Relaxed structures from a DFT study of interstitial P in SiC (P63mc)

They can include metastable forms and reference structures, such as a clean host or a free molecule. Learned potentials proposed many of the starting structures, and made any amorphous part.

A periodic cell (C48PSi48, charge -1), relaxed in r2SCAN:
97
Lattice="0 0 10.0772 9.2335 5.3309 0 0 10.6619 0" pbc="T T T"
Si 1.545 2.66 0.009
Si 0.028 5.322 0.006
Si 3.11 5.317 0.034
Si 6.172 5.326 0.037
Si 1.559 7.972 0.011
Si 7.72 7.973 0.016
Si 0.022 10.65 0.017
Si 4.642 13.326 0.003
Si 7.729 13.326 0.004
Si 4.642 8.177 0.15
Si 4.639 10.23 1.598
C 2.911 10.929 1.691
C 6.344 10.813 1.789
C 1.504 2.696 1.896
C 3.062 5.235 1.911
C 0.014 5.319 1.895
C 6.224 5.252 1.918
C 1.567 7.941 1.891
C 7.702 7.964 1.91
C 0.056 10.633 1.905
C 4.649 13.331 1.896
C 7.752 13.34 1.89
C 4.661 7.645 2.021
Si 0.024 1.742 2.521
Si 3.057 1.852 2.499
Si 1.523 4.418 2.526
Si 4.644 4.425 2.534
Si 0.018 7.088 2.516
Si 1.679 9.739 2.527
Si 7.699 9.761 2.506
Si 6.217 12.478 2.515
Si 7.763 15.076 2.523
Si 3.053 6.964 2.576
Si 6.231 6.981 2.585
P 4.105 9.04 3.09
C 0.023 1.733 4.418
C 1.552 4.391 4.423
C 4.641 4.4 4.432
C 0.018 7.066 4.414
C 1.556 9.739 4.436
C 7.714 9.727 4.407
C 3.106 12.387 4.407
C 6.176 12.385 4.411
C 7.719 15.054 4.421
C 3.084 7.008 4.489
C 6.2 7.033 4.479
C 4.641 9.619 4.673
Si 1.558 2.62 5.037
Si 0.023 5.29 5.037
Si 0.014 10.62 5.043
Si 6.194 10.604 5.05
Si 4.642 13.284 5.034
Si 7.72 13.285 5.042
Si 3.093 5.251 5.089
Si 6.188 5.266 5.078
Si 1.556 7.951 5.055
Si 7.729 7.951 5.053
Si 3.075 10.619 5.101
Si 4.656 7.841 5.207
C 1.56 2.642 6.917
C 0.029 5.298 6.92
C 1.555 7.961 6.934
C 7.728 7.961 6.932
C 0.008 10.629 6.921
C 6.19 10.628 6.937
C 4.641 13.302 6.917
C 7.717 13.302 6.922
C 3.107 5.284 6.973
C 6.172 5.292 6.966
C 4.642 7.917 7.04
C 3.085 10.64 6.967
Si 1.524 11.539 7.544
Si 4.648 11.536 7.545
Si 7.74 11.534 7.545
Si 0.023 3.528 7.567
Si 3.1 3.513 7.578
Si 1.566 6.184 7.576
Si 7.715 6.187 7.581
Si 3.089 8.841 7.59
Si 6.195 8.84 7.585
Si 0.023 8.86 7.567
Si 6.18 14.183 7.575
Si 4.64 6.167 7.668
C 1.494 0.917 9.389
C 3.05 8.884 9.447
C 6.236 8.876 9.445
C 4.653 11.577 9.413
C 7.766 11.57 9.408
C 3.097 3.535 9.467
C 0.02 3.551 9.461
C 1.571 6.195 9.466
C 4.641 6.24 9.546
C 7.713 6.198 9.473
C 0.027 8.878 9.46
C 6.183 14.206 9.466
Si 3.031 10.703 9.959
Si 6.246 10.67 9.99

A periodic cell (C48PSi48, charge -1), relaxed in r2SCAN:
97
Lattice="0 0 10.0772 9.2335 5.3309 0 0 10.6619 0" pbc="T T T"
Si 6.151 5.313 -0.001
Si 4.605 7.914 0.003
Si 7.627 7.981 0.017
Si 9.201 10.755 0
Si 7.736 13.35 0.002
Si 2.921 5.172 0.06
Si 1.115 3.45 0.561
C 0.015 0.015 1.891
C 6.167 5.33 1.89
C 1.544 7.987 1.888
C 4.618 7.983 1.89
C 7.665 7.99 1.915
C 3.087 10.62 1.881
C 6.159 10.654 1.882
C 9.195 10.697 1.926
C 4.651 13.34 1.876
C 7.708 13.339 1.885
C 3.1 5.335 1.951
C 1.394 2.727 2.254
Si 3.038 1.791 2.407
Si 4.631 4.445 2.525
Si 7.698 4.444 2.512
Si 3.091 7.105 2.527
Si 6.138 7.097 2.534
Si 1.545 9.765 2.516
Si 4.625 9.756 2.514
Si 7.683 9.773 2.544
Si 6.171 12.433 2.508
Si 9.227 12.456 2.536
Si 1.535 4.523 2.635
Si 9.164 7.089 2.623
C 4.623 4.43 4.418
C 0.009 7.112 4.426
C 3.084 7.116 4.417
C 6.15 7.093 4.426
C 1.541 9.772 4.409
C 4.638 9.758 4.404
C 7.71 9.754 4.433
C 3.086 12.43 4.372
C 6.181 12.415 4.392
C 7.691 15.09 4.407
C 1.544 4.489 4.5
C 9.189 7.069 4.493
Si 1.535 2.662 5.016
Si 6.158 5.317 5.047
Si 1.55 7.999 5.039
Si 4.623 7.987 5.046
Si 6.175 10.645 5.034
Si 3.1 10.66 5.002
Si 4.634 13.297 4.994
Si 7.703 13.318 5.034
Si 0.003 5.339 5.075
Si 3.095 5.348 5.054
Si 7.683 7.978 5.076
Si 9.222 15.965 5.051
C 1.558 2.647 6.934
C 0.007 5.324 6.949
C 3.101 5.335 6.915
C 6.169 5.316 6.934
C 1.556 7.988 6.918
C 4.635 7.972 6.929
C 0.002 10.628 6.918
C 3.119 10.631 6.88
C 6.188 10.633 6.919
C 4.674 13.286 6.861
C 7.719 13.311 6.918
C 7.702 7.983 6.95
Si 3.155 3.54 7.447
Si 1.568 11.493 7.472
Si 4.655 11.521 7.522
Si 6.188 14.199 7.549
Si 0.007 3.545 7.588
Si 1.555 6.213 7.555
Si 4.626 6.193 7.594
Si 7.71 6.205 7.566
Si 0.023 8.867 7.565
Si 3.103 8.857 7.551
Si 6.163 8.86 7.575
Si 7.707 11.546 7.569
C 3.379 3.517 9.243
C 1.637 11.33 9.303
C 1.521 6.245 9.426
C 3.12 8.807 9.443
C 9 8.993 9.444
C 4.691 11.492 9.413
C 6.249 14.219 9.441
C 4.587 6.145 9.481
C 7.715 6.218 9.461
C 6.111 8.842 9.465
C 0.039 8.891 9.461
C 7.677 11.601 9.457
P 2.414 2.129 9.948
Si 1.565 7.988 10.071
Si 3.169 10.549 10.07
Si 6.187 10.623 10.073
Si 0.03 10.676 10.074
Si 4.766 13.289 10.057

A periodic cell (C48PSi48, charge -2, atomic moments summing to 0.3 μB), relaxed in r2SCAN:
97
Lattice="0 0 10.0772 9.2335 5.3309 0 0 10.6619 0" pbc="T T T"
Si 1.567 2.671 0.021
Si -0.001 5.338 0.03
Si 1.536 7.995 0.031
Si 4.637 7.99 0.022
Si 7.718 7.995 0.023
Si 3.091 10.649 0.022
Si 0.019 10.669 0.022
Si 6.161 10.655 0.023
Si 7.693 13.333 0.028
C 1.567 2.662 1.91
C 0.009 5.326 1.901
C 6.212 5.338 1.852
C 3.123 5.365 1.869
C 1.541 7.997 1.908
C 4.642 7.99 1.904
C 7.72 7.988 1.911
C 3.096 10.643 1.9
C 6.171 10.641 1.902
C 0.03 10.663 1.904
C 4.645 13.276 1.85
C 7.7 13.327 1.912
Si 4.704 4.384 2.462
Si 0.003 7.096 2.54
Si 3.089 7.115 2.532
Si 6.176 7.088 2.528
Si 1.556 9.767 2.547
Si 4.631 9.757 2.543
Si 7.711 9.762 2.549
Si 6.171 12.413 2.545
Si 7.722 15.105 2.544
Si 0.033 1.777 2.552
Si 1.582 4.442 2.572
Si 3.107 12.433 2.551
C 5.176 4.159 4.244
C 0.04 1.766 4.441
P 3.426 4.165 4.365
C 1.234 4.445 4.419
C 6.173 7.069 4.429
C 3.053 7.24 4.407
C 4.635 9.717 4.435
C 7.64 9.726 4.435
C 1.535 9.754 4.437
C 3.122 12.254 4.423
C 6.227 12.31 4.437
C 9.203 12.45 4.425
C 7.807 15.107 4.437
Si 1.626 2.681 5.049
Si 7.729 7.975 5.048
Si 7.698 13.328 5.046
Si 6.279 5.305 5.056
Si 1.494 8.008 5.074
Si 4.634 7.961 5.054
Si 3.092 10.554 5.055
Si 6.154 10.587 5.059
Si 0.06 10.671 5.057
Si 9.105 10.691 5.09
Si 4.707 13.172 5.069
Si 2.543 5.702 5.29
C 0.016 0.011 6.945
C 1.558 2.666 6.94
C 6.172 5.33 6.94
C 4.627 7.993 6.945
C 7.708 7.993 6.939
C 3.089 10.639 6.945
C 6.154 10.643 6.947
C 4.646 13.305 6.944
C 7.699 13.332 6.943
C 1.525 8.034 6.97
C 9.186 10.667 6.979
C 3.055 5.386 7.062
Si 3.098 3.571 7.526
Si 0.014 3.557 7.57
Si 4.629 6.223 7.573
Si 7.715 6.225 7.568
Si 1.494 6.251 7.59
Si -0.001 8.907 7.587
Si 3.08 8.879 7.587
Si 6.17 8.874 7.576
Si 4.622 11.529 7.572
Si 1.56 11.551 7.571
Si 7.674 11.554 7.592
Si 6.164 14.216 7.566
C 0.019 3.557 9.472
C 3.096 3.56 9.45
C 6.166 3.559 9.457
C 1.518 6.236 9.48
C 4.649 6.228 9.462
C 7.725 6.227 9.454
C 0 8.892 9.48
C 3.09 8.87 9.479
C 6.176 8.88 9.47
C 1.562 11.549 9.469
C 4.625 11.531 9.456
C 7.687 11.558 9.481
Si 6.186 5.341 10.072
Si 3.087 5.352 10.071
Si 4.624 13.311 10.068

A periodic cell (C48PSi48, charge -1), relaxed in r2SCAN:
97
Lattice="0 0 10.0772 9.2335 5.3309 0 0 10.6619 0" pbc="T T T"
Si 0.018 0.01 0.018
Si 1.563 2.678 0.026
Si 3.088 5.348 0.006
Si 1.535 8.003 0.04
Si 4.628 7.988 0.023
Si 7.713 7.993 0.02
Si 3.088 10.652 0.018
Si 6.157 10.653 0.021
Si 9.224 10.663 0.042
Si 7.694 13.333 0.027
C 6.22 5.343 1.841
C 4.646 13.271 1.843
C 1.566 2.672 1.921
C 0.009 5.324 1.914
C 3.129 5.364 1.879
C 1.541 7.999 1.917
C 4.635 7.99 1.91
C 7.715 7.987 1.908
C 3.096 10.645 1.894
C 6.17 10.64 1.899
C 0.029 10.668 1.899
C 7.706 13.326 1.914
Si 4.728 4.38 2.44
Si 0.029 1.78 2.546
Si 0.004 7.097 2.545
Si 3.086 7.112 2.531
Si 6.173 7.088 2.526
Si 1.555 9.777 2.537
Si 4.63 9.76 2.537
Si 7.705 9.759 2.543
Si 3.109 12.429 2.548
Si 6.176 12.411 2.539
Si 7.726 15.108 2.54
Si 1.589 4.452 2.577
C 5.2 4.133 4.225
P 3.457 4.106 4.319
C 0.041 1.783 4.435
C 6.163 7.062 4.427
C 3.027 7.238 4.432
C 4.632 9.714 4.431
C 7.638 9.717 4.431
C 1.538 9.782 4.428
C 3.129 12.257 4.424
C 6.245 12.298 4.432
C 9.217 12.447 4.44
C 7.815 15.11 4.434
C 1.268 4.501 4.465
Si 6.281 5.295 5.049
Si 7.72 7.968 5.049
Si 7.704 13.33 5.049
Si 1.628 2.684 5.056
Si 4.636 7.967 5.058
Si 1.484 8.06 5.059
Si 3.097 10.56 5.058
Si 6.154 10.579 5.06
Si 0.059 10.686 5.057
Si 9.077 10.684 5.089
Si 4.731 13.148 5.075
Si 2.64 5.661 5.259
C 0.015 0.011 6.947
C 1.555 2.672 6.942
C 6.157 5.327 6.936
C 4.622 7.992 6.943
C 7.704 7.991 6.939
C 3.082 10.636 6.948
C 6.152 10.64 6.949
C 4.641 13.309 6.944
C 7.696 13.331 6.943
C 3.016 5.404 7.049
C 1.52 8.01 6.956
C 9.192 10.676 6.977
Si 3.088 3.569 7.528
Si 0.008 3.556 7.572
Si 4.622 6.231 7.573
Si 7.708 6.222 7.568
Si 3.078 8.873 7.585
Si 6.165 8.872 7.579
Si 4.62 11.528 7.575
Si 1.557 11.557 7.574
Si 7.669 11.557 7.596
Si 6.165 14.212 7.567
Si 9.226 14.233 7.583
Si 1.477 6.255 7.65
C 3.095 3.566 9.449
C 0.014 3.558 9.473
C 1.515 6.235 9.512
C 4.639 6.223 9.457
C 7.721 6.227 9.45
C 0.003 8.893 9.477
C 3.084 8.87 9.477
C 6.169 8.876 9.473
C 4.623 11.531 9.454
C 1.56 11.558 9.471
C 7.686 11.556 9.483
C 6.168 14.218 9.455
Si 6.186 5.339 10.063
Si 4.625 13.31 10.062

A periodic cell (C48PSi48, charge -1), relaxed in r2SCAN:
97
Lattice="0 0 10.0772 9.2335 5.3309 0 0 10.6619 0" pbc="T T T"
Si 3.096 5.307 0.027
Si 4.646 7.993 0.026
Si 3.109 10.67 0.001
C 9.216 5.338 1.824
C 7.661 13.349 1.802
C 1.541 2.656 1.875
C 3.092 5.323 1.907
C 6.145 5.336 1.875
C 1.533 7.992 1.898
C 4.628 7.99 1.906
C 7.695 7.998 1.876
C 9.232 10.631 1.859
C 3.099 10.673 1.867
C 6.162 10.658 1.885
C 4.611 13.323 1.872
Si 1.531 9.817 2.444
Si 9.16 12.421 2.419
Si 1.542 4.434 2.509
Si 4.626 4.426 2.523
Si 7.685 4.446 2.467
Si 3.086 7.103 2.539
Si 6.169 7.106 2.523
Si 9.228 7.112 2.497
Si 4.62 9.769 2.518
Si 7.701 9.774 2.532
Si 3.074 12.435 2.517
Si 6.144 12.438 2.499
C 8.879 12.382 4.195
C 1.477 10 4.266
C 3.053 1.77 4.412
C 1.564 4.433 4.39
C 4.656 4.377 4.413
C 7.671 4.46 4.364
C 3.331 6.992 4.431
C 6.216 7.112 4.414
C 9.208 7.178 4.389
C 4.608 9.758 4.414
C 7.71 9.796 4.422
C 6.053 12.413 4.39
Si 0.607 8.519 4.867
Si 1.531 2.669 5.023
Si 6.159 5.333 5.028
Si 0.068 5.415 5.041
Si 9.186 5.447 5.035
Si 7.712 8.042 5.033
Si 3.056 10.642 5.024
Si 6.161 10.659 5.028
Si 4.583 13.292 5.035
Si 7.538 13.312 5.023
Si 3.138 5.227 5.059
Si 4.721 8.001 5.058
P 1.957 7.226 5.521
C 0.009 0.057 6.915
C 1.559 2.662 6.915
C 0.017 5.326 6.947
C 6.179 5.32 6.912
C 4.682 7.986 6.944
C 7.715 7.998 6.918
C 3.089 10.637 6.92
C 6.169 10.643 6.918
C 4.623 13.296 6.918
C 7.645 13.286 6.913
C 3.149 5.26 6.966
C 1.757 7.901 7.197
Si 0.056 8.852 7.302
Si 0.017 3.543 7.546
Si 1.554 11.547 7.548
Si 4.638 11.533 7.543
Si 6.155 14.201 7.546
Si 3.107 3.51 7.572
Si 1.594 6.123 7.645
Si 4.652 6.201 7.572
Si 7.708 6.224 7.552
Si 3.191 8.894 7.642
Si 6.199 8.878 7.563
Si 7.703 11.535 7.552
C 0.015 3.527 9.437
C 6.15 3.559 9.427
C 7.693 6.213 9.436
C 0.029 8.866 9.358
C 1.561 11.537 9.439
C 4.643 11.545 9.437
C 7.712 11.537 9.443
C 3.09 3.531 9.461
C 1.557 6.161 9.515
C 4.623 6.219 9.464
C 3.135 8.899 9.511
C 6.18 8.88 9.456
Si 1.554 7.983 10.049
Si 0.005 10.632 10.014
Si 7.711 13.341 10.004
Si 1.549 2.645 10.07
Si 0.008 5.295 10.074
Si 6.159 5.327 10.067
Si 7.709 7.984 10.07
Si 6.176 10.657 10.074
Si 4.63 13.317 10.068

A periodic cell (C48PSi48, atomic moments summing to 0.5 μB), relaxed in r2SCAN:
97
Lattice="0 0 10.0772 9.2335 5.3309 0 0 10.6619 0" pbc="T T T"
Si 1.556 2.671 0.025
Si 1.538 8.004 0.041
Si 4.628 7.992 0.024
Si 7.71 7.993 0.022
Si 0.018 10.667 0.019
Si 3.09 10.657 0.025
Si 6.16 10.652 0.022
Si 9.226 10.664 0.042
Si 7.699 13.331 0.028
C 6.236 5.352 1.838
C 4.656 13.271 1.835
C 1.556 2.671 1.917
C 0.01 5.327 1.918
C 3.133 5.365 1.879
C 1.545 8.001 1.92
C 4.634 7.995 1.913
C 7.714 7.989 1.909
C 6.172 10.639 1.902
C 0.032 10.665 1.901
C 3.098 10.663 1.909
C 7.709 13.327 1.916
Si 4.766 4.381 2.385
Si 0.02 1.774 2.539
Si 3.105 1.795 2.54
Si 0.009 7.1 2.545
Si 3.089 7.116 2.533
Si 6.173 7.099 2.525
Si 1.56 9.781 2.539
Si 4.629 9.768 2.54
Si 7.704 9.76 2.542
Si 6.183 12.408 2.532
Si 7.736 15.105 2.539
Si 1.572 4.446 2.558
P 3.469 4.122 4.199
C 5.185 4.143 4.211
C 0.009 1.764 4.433
C 6.156 7.072 4.425
C 3.034 7.201 4.437
C 4.617 9.737 4.436
C 7.638 9.719 4.432
C 1.548 9.791 4.432
C 6.25 12.303 4.429
C 3.11 12.356 4.445
C 9.23 12.439 4.441
C 7.804 15.104 4.436
C 1.282 4.466 4.472
Si 1.526 2.656 5.079
Si 6.277 5.309 5.052
Si 4.624 7.972 5.061
Si 7.702 7.971 5.054
Si 1.5 8.052 5.062
Si 3.091 10.599 5.073
Si 6.154 10.58 5.064
Si 0.049 10.669 5.063
Si 9.083 10.676 5.091
Si 4.767 13.153 5.084
Si 7.717 13.325 5.053
Si 2.662 5.602 5.254
C 6.159 5.325 6.935
C 4.619 7.993 6.944
C 7.699 7.992 6.941
C 6.151 10.643 6.949
C 0.014 10.665 6.948
C 4.638 13.318 6.941
C 7.697 13.327 6.945
C 1.541 2.667 6.952
C 3.026 5.376 7.038
C 1.527 8.004 6.956
C 3.079 10.645 6.954
C 9.196 10.672 6.976
Si 3.081 3.558 7.554
Si 1.484 6.247 7.646
Si 4.623 6.228 7.571
Si 7.711 6.223 7.57
Si 3.078 8.876 7.59
Si 6.161 8.873 7.584
Si 9.231 8.889 7.586
Si 1.55 11.549 7.587
Si 4.619 11.526 7.579
Si 7.672 11.554 7.599
Si 6.17 14.215 7.573
Si 9.229 14.226 7.587
C 7.725 6.227 9.449
C 0.012 3.559 9.48
C 3.094 3.558 9.457
C 1.52 6.233 9.509
C 4.642 6.223 9.457
C 0.005 8.89 9.479
C 3.085 8.876 9.482
C 6.169 8.876 9.474
C 4.626 11.529 9.453
C 1.558 11.554 9.476
C 7.69 11.555 9.485
C 6.17 14.218 9.458
Si 3.091 5.347 10.076
Si 6.194 5.343 10.055
Si 4.631 13.302 10.055

A periodic cell (C48PSi48, charge +2, atomic moments summing to 0.5 μB), relaxed in r2SCAN:
97
Lattice="0 0 10.0772 9.2335 5.3309 0 0 10.6619 0" pbc="T T T"
Si 3.101 5.313 0.032
Si 1.538 7.995 0.02
Si 4.641 7.984 0.027
C 9.197 5.367 1.824
C 7.635 13.341 1.819
C 1.536 2.662 1.885
C 4.607 2.669 1.872
C 3.087 5.322 1.915
C 6.149 5.332 1.881
C 4.626 7.991 1.913
C 7.683 7.996 1.875
C 9.219 10.596 1.853
C 3.122 10.698 1.855
C 6.152 10.659 1.888
C 1.502 8.01 2.1
Si 1.543 9.989 2.407
Si 9.037 12.32 2.395
Si 3.081 1.801 2.52
Si 1.543 4.43 2.521
Si 4.633 4.422 2.524
Si 7.679 4.448 2.482
Si 6.174 7.099 2.525
Si 9.214 7.137 2.509
Si 4.623 9.768 2.525
Si 7.672 9.751 2.525
Si 6.115 12.433 2.51
Si 3.151 7.065 2.569
Si 0.984 8.313 4.014
C 8.918 12.367 4.234
C 1.469 10.02 4.271
C 3.065 1.771 4.414
C 1.561 4.448 4.412
C 4.669 4.368 4.412
C 6.224 7.099 4.414
C 9.217 7.159 4.403
C 4.607 9.747 4.419
C 7.693 9.775 4.418
C 6.085 12.415 4.404
C 7.698 15.1 4.386
C 3.369 6.948 4.484
Si 1.537 2.661 5.036
Si 0.012 5.334 5.038
Si 6.167 5.324 5.032
Si 9.182 5.417 5.026
Si 7.715 8.02 5.044
Si 3.079 10.656 5.035
Si 6.157 10.656 5.038
Si 4.598 13.287 5.044
Si 7.57 13.327 5.023
Si 3.163 5.187 5.075
Si 4.761 8.001 5.087
P 1.987 7.389 5.47
C 1.554 2.655 6.921
C 0.022 5.332 6.937
C 6.172 5.32 6.912
C 7.714 7.991 6.924
C 3.086 10.636 6.926
C 6.17 10.649 6.922
C 0.018 10.65 6.905
C 4.626 13.309 6.924
C 7.711 13.313 6.903
C 3.113 5.294 6.966
C 4.664 7.99 6.964
C 1.651 7.949 7.093
Si 7.702 6.214 7.545
Si 0.016 8.875 7.526
Si 1.554 11.544 7.549
Si 4.64 11.542 7.55
Si 6.16 14.211 7.544
Si 0.015 3.535 7.551
Si 3.096 3.517 7.581
Si 4.652 6.203 7.582
Si 3.168 8.902 7.636
Si 6.196 8.883 7.58
Si 7.704 11.537 7.551
Si 1.566 6.134 7.66
C 0.008 3.534 9.437
C 6.15 3.557 9.426
C 7.691 6.217 9.428
C 0.014 8.874 9.444
C 1.55 11.543 9.44
C 4.634 11.548 9.436
C 7.703 11.542 9.443
C 3.082 3.545 9.466
C 1.547 6.199 9.537
C 4.622 6.216 9.469
C 3.096 8.884 9.523
C 6.165 8.883 9.466
Si 9.224 5.344 10.03
Si 7.672 13.327 10.026
Si 1.543 2.656 10.074
Si 6.161 5.326 10.068
Si 7.699 7.988 10.067
Si 9.223 10.62 10.063
Si 3.104 10.684 10.061
Si 6.162 10.657 10.076
Si 4.622 13.322 10.066

A periodic cell (C92PSi92, charge -1), relaxed in r2SCAN:
185
Lattice="1.5389 7.9964 10.0772 10.7724 7.9964 0 -9.2335 10.6619 0" pbc="T T T"
Si -1.54 2.662 0.01
Si 1.544 2.662 0.018
Si -0.003 5.322 0.006
Si 1.533 7.983 0.004
Si 4.615 7.983 0.009
Si 7.691 7.99 0.012
Si 6.154 10.654 0.003
Si -0.011 15.986 0.015
Si 1.534 18.665 0.025
C -4.598 13.264 1.831
C -3.027 16.002 1.83
C 1.551 2.662 1.908
C 0.005 5.319 1.884
C 3.115 5.36 1.863
C -4.614 7.976 1.88
C -1.541 7.978 1.881
C 1.526 7.993 1.891
C 4.62 7.994 1.899
C 7.701 7.989 1.897
C -6.152 10.637 1.877
C -3.073 10.631 1.877
C -0.006 10.654 1.882
C 3.076 10.65 1.888
C 6.159 10.653 1.89
C 9.239 10.654 1.897
C -1.537 13.316 1.889
C 1.542 13.316 1.879
C 4.612 13.316 1.879
C 7.69 13.315 1.882
C 0.013 15.983 1.894
C 3.084 15.976 1.881
C 1.546 18.657 1.904
Si -4.518 15.037 2.429
Si -1.541 4.437 2.519
Si -3.079 7.09 2.515
Si -0.008 7.088 2.52
Si 3.072 7.111 2.512
Si 6.159 7.088 2.511
Si -1.539 9.75 2.514
Si -4.615 9.75 2.515
Si 1.53 9.772 2.515
Si 4.62 9.767 2.52
Si 7.701 9.765 2.523
Si 10.787 9.773 2.54
Si -6.137 12.42 2.533
Si -3.066 12.404 2.52
Si 0.001 12.431 2.515
Si 3.076 12.428 2.513
Si 6.149 12.431 2.513
Si -1.522 15.096 2.527
Si 1.55 15.091 2.516
Si 4.62 15.091 2.514
Si 0.009 17.76 2.526
Si 3.085 17.752 2.519
Si 1.579 4.444 2.558
C -4.031 14.794 4.213
P -5.777 14.771 4.313
C 1.256 4.487 4.442
C -0.033 7.117 4.42
C 3.01 7.247 4.412
C -4.596 9.705 4.412
C -1.52 9.727 4.41
C 1.512 9.814 4.409
C 4.617 9.765 4.413
C 7.694 9.755 4.415
C -6.123 12.246 4.408
C -2.989 12.292 4.41
C 0.01 12.428 4.408
C 3.073 12.421 4.408
C 6.121 12.422 4.409
C 9.14 12.421 4.412
C -1.419 15.092 4.419
C 1.572 15.076 4.41
C 4.622 15.078 4.411
C 7.688 15.075 4.413
C -3.088 17.739 4.41
C 3.064 17.715 4.414
C 0.01 17.76 4.418
C 1.561 20.429 4.425
Si -1.556 7.98 5.043
Si 4.611 7.992 5.04
Si 1.473 8.074 5.044
Si -3.05 10.574 5.043
Si 6.154 10.649 5.035
Si 9.24 10.646 5.035
Si -0.017 10.669 5.039
Si 3.074 10.654 5.038
Si -1.521 13.307 5.028
Si 1.542 13.309 5.035
Si 4.599 13.309 5.037
Si 7.644 13.306 5.037
Si -2.956 15.958 5.037
Si 0.061 15.982 5.042
Si 3.086 15.958 5.04
Si 6.159 15.951 5.04
Si 4.622 18.543 5.042
Si -1.54 18.639 5.033
Si 1.55 18.653 5.037
Si 3.152 21.329 5.041
Si -0.164 5.355 5.071
Si -4.508 13.143 5.057
Si 2.63 5.661 5.237
C 1.508 8.011 6.941
C -3.08 10.636 6.934
C -0.013 10.661 6.931
C 3.071 10.652 6.927
C 6.152 10.65 6.923
C -4.596 13.305 6.928
C -1.538 13.319 6.921
C 1.535 13.311 6.924
C 4.605 13.313 6.926
C 7.674 13.318 6.926
C -3.085 15.985 6.921
C 0.01 15.985 6.931
C 3.08 15.976 6.93
C 6.15 15.975 6.931
C 9.215 15.987 6.934
C -1.537 18.645 6.92
C 1.546 18.646 6.927
C 4.619 18.624 6.935
C -4.624 18.656 6.923
C 0.002 21.312 6.923
C 3.084 21.317 6.925
C 10.728 13.335 6.957
C -6.227 16.059 7.028
Si 7.694 11.539 7.548
Si -3.078 19.532 7.547
Si 4.618 22.217 7.505
Si -0.025 8.891 7.571
Si 3.067 8.881 7.564
Si -1.548 11.545 7.559
Si 1.533 11.54 7.563
Si 4.612 11.539 7.559
Si -3.075 14.205 7.55
Si 0 14.206 7.554
Si 3.068 14.203 7.558
Si 6.143 14.203 7.557
Si 9.205 14.215 7.572
Si -7.762 16.912 7.634
Si -4.625 16.888 7.556
Si -1.538 16.87 7.555
Si 1.544 16.871 7.562
Si 4.614 16.86 7.571
Si 7.683 16.867 7.571
Si 0.005 19.535 7.553
Si 3.086 19.537 7.551
Si 6.154 19.526 7.563
Si 1.538 22.206 7.553
C -3.079 14.207 9.445
C -0.003 14.203 9.446
C 3.069 14.207 9.446
C 6.159 14.211 9.441
C 9.234 14.219 9.45
C -4.616 16.87 9.447
C -1.538 16.867 9.446
C -3.078 19.522 9.43
C -0.002 19.537 9.448
C 3.08 19.537 9.45
C -1.537 22.203 9.437
C 4.618 22.209 9.428
C 3.075 8.879 9.459
C -1.542 11.543 9.455
C 1.538 11.54 9.458
C 4.617 11.545 9.452
C 1.538 16.872 9.456
C 4.615 16.865 9.465
C 7.689 16.872 9.464
C 10.764 16.88 9.464
C 6.154 19.535 9.456
C 1.538 22.206 9.452
C 3.054 24.888 9.5
Si -1.544 13.32 10.073
Si 4.619 13.334 10.071
Si 7.705 13.327 10.05
Si -3.079 15.981 10.071
Si -0.002 15.978 10.072
Si -4.617 18.643 10.075
Si -1.54 18.642 10.07
Si 4.616 18.647 10.076
Si 1.538 18.651 10.072
Si -3.075 21.294 10.051
Si -0.003 21.316 10.076
Si 3.083 21.319 10.063
Si 6.151 21.32 10.065
Si 4.614 23.98 10.07
